Relaxed crystal structures

LuRh2Sn (I4/mmm), relaxed in r2SCAN:
{"group": "I4/mmm", "cell": {"a": 4.434, "c": 7.058}, "sites": [["Lu", "2a", 0, 0, 0], ["Rh", "4d", 0, 0.5, 0.25], ["Sn", "2b", 0, 0, 0.5]]}

La2LuAl (P4/mmm), relaxed in r2SCAN:
{"group": "P4/mmm", "cell": {"a": 4.816, "c": 5.013}, "sites": [["Al", "1a", 0, 0, 0], ["Lu", "1c", 0.5, 0.5, 0], ["La", "2e", 0, 0.5, 0.5]]}

La2LuSn (P4/mmm), relaxed in r2SCAN:
{"group": "P4/mmm", "cell": {"a": 4.837, "c": 5.131}, "sites": [["Sn", "1a", 0, 0, 0], ["Lu", "1c", 0.5, 0.5, 0], ["La", "2e", 0, 0.5, 0.5]]}

BaLuTe2 (R-3m), relaxed in r2SCAN:
{"group": "R-3m", "cell": {"a": 4.5, "c": 23.32}, "sites": [["Lu", "3a", 0, 0, 0], ["Ba", "3b", 0, 0, 0.5], ["Te", "6c", 0, 0, 0.2636]]}

SrLuTe2 (R-3m), relaxed in r2SCAN:
{"group": "R-3m", "cell": {"a": 4.432, "c": 22.307}, "sites": [["Lu", "3a", 0, 0, 0], ["Sr", "3b", 0, 0, 0.5], ["Te", "6c", 0, 0, 0.2585]]}

LuY2Al (P4/mmm), relaxed in PBEsol:
{"group": "P4/mmm", "cell": {"a": 4.683, "c": 4.637}, "sites": [["Al", "1a", 0, 0, 0], ["Lu", "1c", 0.5, 0.5, 0], ["Y", "2e", 0, 0.5, 0.5]]}

La2LuTh (P-3m1), relaxed in PBEsol:
{"group": "P-3m1", "cell": {"a": 3.554, "c": 11.535}, "sites": [["Lu", "1a", 0, 0, 0], ["Th", "1b", 0, 0, 0.5], ["La", "2d", "1/3", "2/3", 0.2523]]}

LuRh2Sn (I4/mmm), relaxed in PBEsol:
{"group": "I4/mmm", "cell": {"a": 4.399, "c": 7.043}, "sites": [["Lu", "2a", 0, 0, 0], ["Rh", "4d", 0, 0.5, 0.25], ["Sn", "2b", 0, 0, 0.5]]}

LuPt2In (Fm-3m), relaxed in PBEsol:
{"group": "Fm-3m", "cell": {"a": 6.632}, "sites": [["Lu", "4a", 0, 0, 0], ["Pt", "8c", 0.25, 0.25, 0.25], ["In", "4b", 0.5, 0.5, 0.5]]}
